Relaxed structures: C2/m CuAl(10-1) on Pmn21 Cu3AsS4(110)

3 cells of CuAl(10-1) on 2 of Cu3AsS4(110), with [101] along [1-10]; the film is strained by +0.2% and −0.7% in the plane and +0.3% along its normal. The learned potential PET-MAD placed the film on the substrate, for up to three pairs of terminations. DFT then relaxed up to 6 Å on each side of the interface, with the rest of the substrate held and the rest of the film rigid, and the same atoms of each slab alone.

The interface (60 Al, 20 As, 120 Cu and 80 S atoms), relaxed in r2SCAN+rVV10:
280
Lattice="0 9.7234 0 -12.2147 0 0 0 0 50.4" pbc="T T F"
S -8.43 2.035 6.669
S -2.322 2.035 6.669
S -11.442 4.373 7.141
S -5.334 4.373 7.141
Cu -6.359 2.414 7.329
Cu -0.252 2.414 7.329
Cu -9.362 3.802 7.63
Cu -3.254 3.802 7.63
S -8.457 8.398 7.803
S -2.35 8.398 7.803
S -11.434 0.653 8.172
S -5.327 0.653 8.172
As -9.17 0.705 8.271
As -3.062 0.705 8.271
Cu -6.393 8.487 8.512
Cu -0.286 8.487 8.512
As -12.195 4.949 9.133
As -6.088 4.949 9.133
S -8.327 5.043 9.11
S -2.22 5.043 9.11
Cu -9.1 7.124 9.544
Cu -2.992 7.124 9.544
S -11.358 6.981 9.59
S -5.251 6.981 9.59
Cu -6.148 1.437 10.171
Cu -0.041 1.437 10.171
S -8.419 1.427 10.286
S -2.312 1.427 10.286
Cu -9.171 3.56 10.648
Cu -3.063 3.56 10.648
S -11.45 3.526 10.685
S -5.343 3.526 10.685
S -8.366 7.721 11.581
Cu -6.112 7.721 11.571
S -2.259 7.721 11.581
Cu -0.004 7.721 11.571
S -11.461 0.115 11.891
Cu -9.205 0.062 11.924
S -5.354 0.115 11.891
Cu -3.098 0.062 11.924
S -8.408 4.242 12.736
S -2.3 4.242 12.736
Cu -6.151 4.267 12.679
Cu -0.044 4.267 12.679
S -11.397 6.306 13.149
As -9.159 6.324 13.129
S -5.29 6.306 13.149
As -3.052 6.324 13.129
As -12.213 0.792 13.899
S -8.344 0.81 13.878
As -6.106 0.792 13.899
S -2.236 0.81 13.878
Cu -9.205 2.849 14.349
Cu -3.098 2.849 14.349
S -11.461 2.874 14.292
S -5.354 2.874 14.292
S -8.408 7.001 15.137
S -2.3 7.001 15.137
Cu -6.151 7.054 15.104
Cu -0.044 7.054 15.104
S -11.436 9.144 15.475
Cu -9.167 9.139 15.48
S -5.329 9.144 15.475
Cu -3.06 9.139 15.48
S -8.382 3.506 16.367
Cu -6.113 3.51 16.363
S -2.275 3.506 16.367
Cu -0.006 3.51 16.363
S -11.461 5.648 16.706
Cu -9.205 5.596 16.739
S -5.354 5.648 16.706
Cu -3.098 5.596 16.739
Cu -6.151 0.077 17.494
Cu -0.044 0.077 17.494
S -8.408 0.052 17.551
S -2.3 0.052 17.551
As -9.159 2.134 17.944
As -3.052 2.134 17.944
S -11.397 2.116 17.964
S -5.29 2.116 17.964
As -12.213 6.326 18.714
S -8.344 6.344 18.693
As -6.106 6.326 18.714
S -2.236 6.344 18.693
S -11.461 8.408 19.107
S -5.354 8.408 19.107
Cu -9.205 8.383 19.164
Cu -3.098 8.383 19.164
Cu -6.151 2.864 19.919
Cu -0.044 2.864 19.919
S -8.408 2.811 19.952
S -2.3 2.811 19.952
Cu -9.167 4.95 20.295
Cu -3.06 4.95 20.295
S -11.436 4.954 20.29
S -5.329 4.954 20.29
S -8.382 9.039 21.183
Cu -6.113 9.043 21.178
S -2.275 9.039 21.183
Cu -0.006 9.043 21.178
S -11.461 1.459 21.521
S -5.354 1.459 21.521
Cu -9.205 1.406 21.554
Cu -3.098 1.406 21.554
Cu -6.151 5.611 22.309
Cu -0.044 5.611 22.309
S -8.408 5.585 22.366
S -2.3 5.585 22.366
S -11.397 7.65 22.779
S -5.29 7.65 22.779
As -9.159 7.667 22.759
As -3.052 7.667 22.759
As -12.213 2.136 23.529
As -6.106 2.136 23.529
S -8.344 2.154 23.508
S -2.236 2.154 23.508
S -11.461 4.218 23.922
S -5.354 4.218 23.922
Cu -9.205 4.193 23.979
Cu -3.098 4.193 23.979
Cu -0.09 8.418 24.675
S -2.325 8.341 24.786
S -8.361 8.351 24.754
Cu -6.109 8.368 24.762
S -11.385 0.713 25.072
Cu -9.122 0.746 25.127
S -5.351 0.773 25.102
Cu -3.098 0.753 25.067
Cu -0.114 4.773 25.942
S -2.362 4.887 25.992
S -11.416 6.841 26.045
Cu -6.125 4.825 26.057
S -8.405 4.859 26.096
Cu -9.14 6.977 26.405
S -5.348 6.998 26.419
Cu -3.062 7.002 26.533
Cu -0.156 1.767 26.726
Cu -6.208 1.649 27.014
S -2.294 1.451 27.084
S -8.458 1.532 27.184
S -11.487 3.542 27.606
S -5.189 3.511 27.735
As -9.287 3.583 27.795
As -2.886 3.585 27.752
As -11.865 8.119 27.767
S -1.914 7.873 28.309
S -8.21 8.042 28.259
S -5.137 0.074 28.382
As -5.961 7.53 28.527
Cu -2.834 0.255 28.957
Cu -7.649 0.508 29.06
S -11.252 6.422 29.291
S -11.247 0.735 29.602
S -7.273 5.189 29.853
S -3.772 5.5 29.991
Cu -5.313 3.743 30.069
Cu -9.199 7.042 30.128
Cu -9.168 4.009 30.269
Cu -1.148 6.893 30.261
Al -5.424 1.301 30.391
S -0.968 3.541 30.432
Al -1.136 1.273 30.458
Al -9.264 1.554 30.583
Al -7.392 9.273 31.291
Al -3.105 9.377 31.307
Al -11.242 9.276 31.495
Cu -11.273 6.713 31.567
Cu -7.215 6.743 31.56
Al -3.074 4.147 31.673
Cu -3.139 6.843 31.666
Al -11.3 4.106 31.831
Al -7.182 4.135 31.916
Al -5.236 7.876 32.374
Cu -5.128 2.926 32.469
Cu -9.289 5.431 32.545
Cu -5.147 5.467 32.54
Cu -9.254 2.954 32.611
Cu -1.096 5.496 32.648
Al -9.239 7.799 32.601
Al -1.102 7.849 32.57
Cu -5.2 0.463 32.709
Cu -1.118 2.966 32.748
Cu -9.256 0.445 32.846
Cu -1.097 0.467 32.83
Al -3.157 1.735 33.429
Al -7.208 1.752 33.428
Al -11.275 1.762 33.484
Cu -3.158 8.835 33.727
Cu -11.282 8.84 33.84
Cu -7.223 8.894 33.77
Al -11.285 6.294 34.004
Al -7.209 6.297 33.954
Al -3.141 6.263 34.013
Al -5.163 4.436 34.714
Al -9.266 4.456 34.742
Al -1.086 4.469 34.778
Cu -5.179 1.885 34.903
Cu -9.236 1.886 34.972
Cu -1.119 1.883 34.993
Al -5.18 8.972 35.163
Al -1.127 8.963 35.24
Al -9.237 8.97 35.263
Cu -11.291 0.572 35.95
Cu -7.197 0.58 35.948
Cu -3.159 0.57 35.937
Al -11.279 2.927 36.081
Al -7.2 2.937 36.052
Al -3.156 2.927 36.055
Cu -11.286 7.801 36.11
Cu -7.199 7.794 36.064
Cu -3.155 7.797 36.072
Cu -11.278 5.289 36.211
Cu -7.208 5.293 36.164
Cu -3.145 5.282 36.212
Al -9.247 6.597 36.875
Al -5.176 6.597 36.875
Al -1.104 6.597 36.875
Cu -9.247 3.983 37.18
Cu -5.176 3.983 37.18
Cu -1.104 3.983 37.18
Al -9.247 1.405 37.391
Al -5.176 1.405 37.391
Al -1.104 1.405 37.391
Al -11.283 9.305 38.159
Al -7.211 9.305 38.159
Al -3.14 9.305 38.159
Cu -11.283 6.727 38.37
Cu -7.211 6.727 38.37
Cu -3.14 6.727 38.37
Al -11.283 4.112 38.675
Al -7.211 4.112 38.675
Al -3.14 4.112 38.675
Cu -9.247 5.425 39.271
Cu -5.176 5.425 39.271
Cu -1.104 5.425 39.271
Cu -9.249 2.9 39.438
Cu -5.177 2.9 39.438
Cu -1.106 2.9 39.438
Al -9.246 7.776 39.521
Al -5.175 7.776 39.521
Al -1.103 7.776 39.521
Cu -9.248 0.43 39.646
Cu -5.176 0.43 39.646
Cu -1.105 0.43 39.646
Al -11.283 1.795 40.33
Al -7.211 1.795 40.33
Al -3.14 1.795 40.33
Cu -11.284 8.803 40.493
Cu -7.212 8.803 40.493
Cu -3.141 8.803 40.493
Al -11.284 6.201 40.779
Al -7.213 6.201 40.779
Al -3.141 6.201 40.779
Al -9.248 4.324 41.448
Al -5.176 4.324 41.448
Al -1.104 4.324 41.448
Cu -9.248 1.874 41.924
Cu -5.176 1.874 41.924
Cu -1.105 1.874 41.924
Al -9.247 9.024 42.138
Al -5.175 9.024 42.138
Al -1.103 9.024 42.138
Cu -11.283 0.534 42.509
Cu -7.211 0.534 42.509
Cu -3.139 0.534 42.509
Cu -11.283 7.752 42.746
Cu -7.212 7.752 42.746
Cu -3.14 7.752 42.746
Cu -11.283 5.253 42.998
Cu -7.211 5.253 42.998
Cu -3.14 5.253 42.998
Al -11.283 2.838 43.11
Al -7.212 2.838 43.11
Al -3.14 2.838 43.11
Al -9.248 6.531 43.307
Al -5.177 6.531 43.307
Al -1.105 6.531 43.307
Cu -9.248 4.038 43.802
Cu -5.176 4.038 43.802
Cu -1.105 4.038 43.802

The strained slab of C2/m CuAl(10-1) alone (60 Al and 60 Cu atoms), relaxed in r2SCAN+rVV10:
120
Lattice="0 9.7234 0 -12.2147 0 0 0 0 26.88" pbc="T T F"
Al -1.102 1.295 6.927
Al -8.655 1.736 6.952
Al -5.935 1.798 6.956
Al -7.212 9.222 7.436
Al -11.191 9.423 7.369
Al -3.194 9.406 7.368
Cu -7.207 6.734 7.712
Cu -11.264 6.812 7.752
Cu -3.137 6.81 7.753
Al -7.214 4.149 7.976
Al -11.291 4.249 8.231
Al -3.115 4.252 8.24
Al -1.091 7.93 8.394
Al -9.236 7.843 8.531
Al -5.172 7.847 8.52
Cu -9.219 5.481 8.663
Cu -5.191 5.482 8.658
Cu -1.093 5.542 8.669
Cu -1.095 2.987 8.767
Cu -5.152 0.476 8.902
Cu -9.257 3.032 8.885
Cu -5.156 3.031 8.869
Cu -9.259 0.462 8.966
Cu -1.092 0.433 9.198
Al -11.284 1.759 9.53
Al -3.125 1.754 9.515
Al -7.207 1.734 9.589
Cu -11.257 8.875 9.885
Cu -7.2 8.874 9.923
Cu -3.153 8.88 9.88
Al -11.296 6.4 10.135
Al -7.201 6.352 10.118
Al -3.114 6.403 10.135
Al -1.097 4.494 10.847
Al -9.24 4.521 10.88
Al -5.167 4.516 10.873
Cu -9.241 1.892 11.114
Cu -5.166 1.883 11.101
Cu -1.098 1.949 11.138
Al -5.169 8.989 11.342
Al -9.237 8.986 11.355
Al -1.096 8.959 11.388
Cu -11.283 0.593 12.064
Cu -7.203 0.592 12.076
Cu -3.125 0.593 12.063
Al -11.271 2.954 12.178
Al -7.201 2.951 12.18
Al -3.139 2.953 12.172
Cu -11.268 7.828 12.226
Cu -7.202 7.825 12.222
Cu -3.141 7.829 12.223
Cu -11.275 5.314 12.336
Cu -7.203 5.311 12.343
Cu -3.133 5.313 12.335
Al -9.239 6.619 12.997
Al -5.168 6.619 12.997
Al -1.096 6.619 12.997
Cu -9.239 4.004 13.302
Cu -5.168 4.004 13.302
Cu -1.096 4.004 13.302
Al -9.239 1.426 13.512
Al -5.168 1.426 13.512
Al -1.096 1.426 13.512
Al -11.275 9.326 14.281
Al -7.204 9.326 14.281
Al -3.132 9.326 14.281
Cu -11.275 6.748 14.492
Cu -7.204 6.748 14.492
Cu -3.132 6.748 14.492
Al -11.275 4.133 14.797
Al -7.204 4.133 14.797
Al -3.132 4.133 14.797
Cu -9.24 5.447 15.393
Cu -5.168 5.447 15.393
Cu -1.096 5.447 15.393
Cu -9.241 2.921 15.56
Cu -5.17 2.921 15.56
Cu -1.098 2.921 15.56
Al -9.239 7.797 15.643
Al -5.167 7.797 15.643
Al -1.095 7.797 15.643
Cu -9.24 0.452 15.768
Cu -5.169 0.452 15.768
Cu -1.097 0.452 15.768
Al -11.275 1.816 16.452
Al -7.204 1.816 16.452
Al -3.132 1.816 16.452
Cu -11.276 8.824 16.615
Cu -7.205 8.824 16.615
Cu -3.133 8.824 16.615
Al -11.277 6.223 16.901
Al -7.205 6.223 16.901
Al -3.134 6.223 16.901
Al -9.24 4.346 17.57
Al -5.168 4.346 17.57
Al -1.097 4.346 17.57
Cu -9.24 1.896 18.046
Cu -5.169 1.896 18.046
Cu -1.097 1.896 18.046
Al -9.239 9.045 18.26
Al -5.167 9.045 18.26
Al -1.096 9.045 18.26
Cu -11.275 0.555 18.631
Cu -7.203 0.555 18.631
Cu -3.132 0.555 18.631
Cu -11.276 7.773 18.868
Cu -7.204 7.773 18.868
Cu -3.133 7.773 18.868
Cu -11.275 5.274 19.12
Cu -7.204 5.274 19.12
Cu -3.132 5.274 19.12
Al -11.276 2.86 19.232
Al -7.204 2.86 19.232
Al -3.133 2.86 19.232
Al -9.241 6.553 19.429
Al -5.169 6.553 19.429
Al -1.097 6.553 19.429
Cu -9.24 4.06 19.924
Cu -5.169 4.06 19.924
Cu -1.097 4.06 19.924

The interface (60 Al, 20 As, 120 Cu and 80 S atoms), relaxed in r2SCAN+rVV10:
280
Lattice="0 9.7234 0 -12.2147 0 0 0 0 50.4" pbc="T T F"
S -8.43 2.035 6.665
S -2.322 2.035 6.665
S -11.442 4.373 7.138
S -5.334 4.373 7.138
Cu -6.359 2.414 7.326
Cu -0.252 2.414 7.326
Cu -9.362 3.802 7.627
Cu -3.254 3.802 7.627
S -8.457 8.398 7.8
S -2.35 8.398 7.8
S -11.434 0.653 8.168
S -5.327 0.653 8.168
As -9.17 0.705 8.268
As -3.062 0.705 8.268
Cu -6.393 8.487 8.508
Cu -0.286 8.487 8.508
As -12.195 4.949 9.129
As -6.088 4.949 9.129
S -8.327 5.043 9.106
S -2.22 5.043 9.106
Cu -9.1 7.124 9.54
Cu -2.992 7.124 9.54
S -11.358 6.981 9.587
S -5.251 6.981 9.587
Cu -6.148 1.437 10.168
Cu -0.041 1.437 10.168
S -8.419 1.427 10.282
S -2.312 1.427 10.282
Cu -9.171 3.56 10.644
Cu -3.063 3.56 10.644
S -11.45 3.526 10.681
S -5.343 3.526 10.681
S -8.366 7.721 11.578
Cu -6.112 7.721 11.568
S -2.259 7.721 11.578
Cu -0.004 7.721 11.568
S -11.461 0.115 11.888
Cu -9.205 0.062 11.92
S -5.354 0.115 11.888
Cu -3.098 0.062 11.92
S -8.408 4.242 12.732
S -2.3 4.242 12.732
Cu -6.151 4.267 12.676
Cu -0.044 4.267 12.676
S -11.397 6.306 13.146
As -9.159 6.324 13.126
S -5.29 6.306 13.146
As -3.052 6.324 13.126
As -12.213 0.792 13.895
S -8.344 0.81 13.875
As -6.106 0.792 13.895
S -2.236 0.81 13.875
Cu -9.205 2.849 14.345
Cu -3.098 2.849 14.345
S -11.461 2.874 14.289
S -5.354 2.874 14.289
S -8.408 7.001 15.133
S -2.3 7.001 15.133
Cu -6.151 7.054 15.1
Cu -0.044 7.054 15.1
S -11.436 9.144 15.472
Cu -9.167 9.139 15.477
S -5.329 9.144 15.472
Cu -3.06 9.139 15.477
S -8.382 3.506 16.364
Cu -6.113 3.51 16.359
S -2.275 3.506 16.364
Cu -0.006 3.51 16.359
S -11.461 5.648 16.703
Cu -9.205 5.596 16.735
S -5.354 5.648 16.703
Cu -3.098 5.596 16.735
S -8.408 0.052 17.547
Cu -6.151 0.077 17.491
S -2.3 0.052 17.547
Cu -0.044 0.077 17.491
As -9.159 2.134 17.941
As -3.052 2.134 17.941
S -11.397 2.116 17.961
S -5.29 2.116 17.961
As -12.213 6.326 18.71
S -8.344 6.344 18.69
As -6.106 6.326 18.71
S -2.236 6.344 18.69
S -11.461 8.408 19.104
S -5.354 8.408 19.104
Cu -9.205 8.383 19.16
Cu -3.098 8.383 19.16
S -8.408 2.811 19.948
S -2.3 2.811 19.948
Cu -6.151 2.864 19.916
Cu -0.044 2.864 19.916
Cu -9.167 4.95 20.292
Cu -3.06 4.95 20.292
S -11.436 4.954 20.287
S -5.329 4.954 20.287
S -8.382 9.039 21.179
Cu -6.113 9.043 21.174
S -2.275 9.039 21.179
Cu -0.006 9.043 21.174
S -11.461 1.459 21.518
S -5.354 1.459 21.518
Cu -9.205 1.406 21.55
Cu -3.098 1.406 21.55
Cu -6.151 5.611 22.306
Cu -0.044 5.611 22.306
S -8.408 5.585 22.362
S -2.3 5.585 22.362
S -11.397 7.65 22.776
S -5.29 7.65 22.776
As -9.159 7.667 22.756
As -3.052 7.667 22.756
As -12.213 2.136 23.525
As -6.106 2.136 23.525
S -8.344 2.154 23.505
S -2.236 2.154 23.505
S -11.461 4.218 23.919
S -5.354 4.218 23.919
Cu -9.205 4.193 23.975
Cu -3.098 4.193 23.975
Cu -0.027 8.395 24.741
S -2.271 8.348 24.76
S -8.428 8.366 24.754
Cu -6.143 8.392 24.774
S -5.211 0.749 25.024
S -11.422 0.752 25.103
Cu -9.167 0.803 25.117
Cu -2.946 0.758 25.162
S -2.262 4.938 25.911
Cu -12.202 4.837 26.039
Cu -6.178 4.825 26.02
S -8.433 4.889 25.958
S -5.313 6.924 26.275
Cu -9.284 6.945 26.363
S -11.522 7.004 26.373
Cu -3.058 7.016 26.45
Cu -6.262 1.415 26.893
Cu -12.159 1.43 27.112
S -8.452 1.505 27.187
S -2.213 1.511 27.183
S -5.171 3.355 27.418
As -6.181 8.605 27.464
As -2.877 3.648 27.63
S -11.348 3.464 27.695
As -9.044 3.67 27.758
S -8.247 7.986 28.109
S -2.172 7.936 28.34
As -12.102 7.515 28.527
S -11.466 9.674 28.693
Cu -9.208 0.245 28.942
Cu -5.861 4.756 28.949
Cu -2.236 0.481 29.278
S -5.227 6.739 29.614
S -4.542 0.796 29.873
Cu -11.202 3.405 30.016
Cu -7.258 7.895 30.108
S -10.231 5.453 30.215
Cu -2.992 7.085 30.233
S -7.101 3.444 30.383
S -2.953 3.837 30.637
Al -9.072 2.039 30.858
Al -1.06 2.217 30.885
Al -5.015 2.66 31.026
Cu -5.238 8.996 31.33
Cu -9.059 9.234 31.31
Cu -0.992 9.283 31.271
Al -9.07 6.68 31.662
Al -1.016 6.778 31.822
Al -3.13 0.587 31.882
Al -5.116 6.574 31.874
Al -11.152 0.613 32.207
Cu -11.174 8.003 32.346
Al -7.123 0.563 32.408
Cu -11.186 2.965 32.397
Cu -2.996 5.445 32.423
Cu -11.214 5.476 32.357
Cu -7.139 7.932 32.494
Cu -3.069 7.995 32.455
Cu -7.106 2.975 32.674
Cu -7.158 5.476 32.663
Cu -3.041 2.89 32.752
Al -9.176 4.256 33.294
Al -0.955 4.252 33.261
Cu -0.982 1.648 33.439
Al -5.071 4.319 33.412
Cu -9.163 1.683 33.452
Cu -5.082 1.667 33.464
Al -9.208 8.836 33.781
Al -5.009 8.856 33.776
Al -1.018 8.873 33.759
Al -11.177 6.962 34.501
Al -3.007 6.946 34.557
Al -7.089 6.998 34.629
Cu -11.172 4.372 34.733
Cu -7.115 4.368 34.847
Cu -3.003 4.397 34.797
Al -11.175 1.754 34.926
Al -3.026 1.732 34.973
Al -7.109 1.802 35.028
Cu -0.979 3.075 35.728
Cu -5.065 0.601 35.842
Cu -0.999 0.594 35.833
Cu -9.167 3.081 35.755
Cu -5.041 3.073 35.755
Cu -9.138 0.605 35.851
Al -5.065 5.449 35.905
Al -0.97 5.443 35.878
Al -9.153 5.45 35.862
Cu -9.145 7.815 36.026
Cu -5.054 7.82 36.021
Cu -0.976 7.809 36.012
Al -11.168 9.119 36.688
Al -7.096 9.119 36.688
Al -3.025 9.119 36.688
Cu -11.168 6.504 36.992
Cu -7.096 6.504 36.992
Cu -3.025 6.504 36.992
Al -11.168 3.926 37.203
Al -7.096 3.926 37.203
Al -3.025 3.926 37.203
Al -9.132 2.103 37.972
Al -5.06 2.103 37.972
Al -0.989 2.103 37.972
Cu -9.132 9.248 38.183
Cu -5.06 9.248 38.183
Cu -0.989 9.248 38.183
Al -9.132 6.633 38.488
Al -5.06 6.633 38.488
Al -0.989 6.633 38.488
Cu -11.168 7.95 39.105
Cu -7.097 7.95 39.105
Cu -3.025 7.95 39.105
Cu -11.17 5.434 39.243
Cu -7.098 5.434 39.243
Cu -3.027 5.434 39.243
Al -11.167 0.577 39.345
Al -7.095 0.577 39.345
Al -3.024 0.577 39.345
Cu -11.169 2.934 39.416
Cu -7.097 2.934 39.416
Cu -3.026 2.934 39.416
Al -9.133 4.282 40.1
Al -5.061 4.282 40.1
Al -0.989 4.282 40.1
Cu -9.133 1.66 40.381
Cu -5.061 1.66 40.381
Cu -0.99 1.66 40.381
Al -9.132 8.741 40.594
Al -5.06 8.741 40.594
Al -0.989 8.741 40.594
Al -11.168 6.863 41.3
Al -7.096 6.863 41.3
Al -3.024 6.863 41.3
Cu -11.169 4.38 41.526
Cu -7.097 4.38 41.526
Cu -3.026 4.38 41.526
Al -11.167 1.796 41.986
Al -7.096 1.796 41.986
Al -3.024 1.796 41.986
Cu -9.132 0.523 42.6
Cu -5.061 0.523 42.6
Cu -0.989 0.523 42.6
Cu -9.133 3.041 42.601
Cu -5.061 3.041 42.601
Cu -0.99 3.041 42.601
Cu -9.132 7.765 42.813
Cu -5.061 7.765 42.813
Cu -0.989 7.765 42.813
Al -9.133 5.386 42.927
Al -5.061 5.386 42.927
Al -0.989 5.386 42.927
Al -11.168 9.018 43.196
Al -7.096 9.018 43.196
Al -3.025 9.018 43.196
Cu -11.169 6.47 43.688
Cu -7.097 6.47 43.688
Cu -3.026 6.47 43.688
Al -11.169 3.901 43.936
Al -7.098 3.901 43.936
Al -3.026 3.901 43.936

The strained slab of C2/m CuAl(10-1) alone (60 Al and 60 Cu atoms), relaxed in r2SCAN+rVV10:
120
Lattice="0 9.7234 0 -12.2147 0 0 0 0 25.92" pbc="T T F"
Al -9.117 2.262 6.583
Al -5.046 2.262 6.583
Al -0.974 2.262 6.583
Cu -9.117 9.41 6.796
Cu -5.046 9.41 6.796
Cu -0.974 9.41 6.797
Al -9.117 6.878 7.315
Al -5.046 6.878 7.315
Al -0.974 6.878 7.315
Al -11.153 0.779 7.57
Al -7.082 0.778 7.571
Al -3.01 0.779 7.569
Cu -11.153 8.13 7.72
Cu -7.082 8.13 7.72
Cu -3.01 8.13 7.72
Cu -11.153 5.642 7.906
Cu -7.082 5.642 7.906
Cu -3.01 5.642 7.906
Cu -11.153 3.113 7.951
Cu -7.082 3.113 7.95
Cu -3.01 3.113 7.95
Al -9.117 4.37 8.523
Al -5.046 4.37 8.523
Al -0.974 4.37 8.523
Cu -9.117 1.798 9.002
Cu -5.046 1.798 9.002
Cu -0.974 1.798 9.002
Al -9.118 9.027 9.192
Al -5.046 9.027 9.192
Al -0.975 9.027 9.192
Al -11.153 7.154 9.928
Al -7.082 7.154 9.928
Al -3.01 7.154 9.928
Cu -11.153 4.51 10.15
Cu -7.082 4.51 10.15
Cu -3.01 4.51 10.15
Al -11.153 1.901 10.397
Al -7.082 1.901 10.397
Al -3.01 1.901 10.397
Cu -9.117 3.222 11.13
Cu -5.046 3.222 11.13
Cu -0.974 3.222 11.13
Al -9.117 5.586 11.194
Al -5.046 5.586 11.194
Al -0.974 5.586 11.194
Cu -9.117 0.732 11.284
Cu -5.046 0.732 11.284
Cu -0.974 0.732 11.284
Cu -9.117 7.942 11.418
Cu -5.046 7.942 11.418
Cu -0.974 7.942 11.418
Al -11.153 9.241 12.06
Al -7.082 9.241 12.06
Al -3.01 9.241 12.06
Cu -11.153 6.626 12.365
Cu -7.082 6.626 12.365
Cu -3.01 6.626 12.365
Al -11.153 4.048 12.575
Al -7.082 4.048 12.575
Al -3.01 4.048 12.575
Al -9.117 2.225 13.344
Al -5.046 2.225 13.344
Al -0.974 2.225 13.344
Cu -9.117 9.37 13.555
Cu -5.046 9.37 13.555
Cu -0.974 9.37 13.555
Al -9.117 6.756 13.86
Al -5.046 6.756 13.86
Al -0.974 6.756 13.86
Cu -11.154 8.072 14.477
Cu -7.082 8.072 14.477
Cu -3.01 8.072 14.477
Cu -11.155 5.557 14.616
Cu -7.084 5.557 14.616
Cu -3.012 5.557 14.616
Al -11.152 0.699 14.717
Al -7.081 0.699 14.717
Al -3.009 0.699 14.717
Cu -11.154 3.057 14.788
Cu -7.083 3.057 14.788
Cu -3.011 3.057 14.788
Al -9.118 4.404 15.473
Al -5.046 4.404 15.473
Al -0.975 4.404 15.473
Cu -9.118 1.783 15.754
Cu -5.046 1.783 15.754
Cu -0.975 1.783 15.754
Al -9.117 8.864 15.966
Al -5.046 8.864 15.966
Al -0.974 8.864 15.966
Al -11.153 6.986 16.672
Al -7.081 6.986 16.672
Al -3.01 6.986 16.672
Cu -11.154 4.503 16.898
Cu -7.083 4.503 16.898
Cu -3.011 4.503 16.898
Al -11.153 1.918 17.358
Al -7.081 1.918 17.358
Al -3.01 1.918 17.358
Cu -9.118 0.645 17.972
Cu -5.046 0.645 17.972
Cu -0.974 0.645 17.972
Cu -9.118 3.163 17.974
Cu -5.047 3.163 17.974
Cu -0.975 3.163 17.974
Cu -9.118 7.887 18.186
Cu -5.046 7.887 18.186
Cu -0.974 7.887 18.186
Al -9.118 5.508 18.299
Al -5.046 5.508 18.299
Al -0.975 5.508 18.299
Al -11.153 9.14 18.569
Al -7.082 9.14 18.569
Al -3.01 9.14 18.569
Cu -11.154 6.592 19.061
Cu -7.083 6.592 19.061
Cu -3.011 6.592 19.061
Al -11.155 4.024 19.308
Al -7.083 4.024 19.308
Al -3.011 4.024 19.308
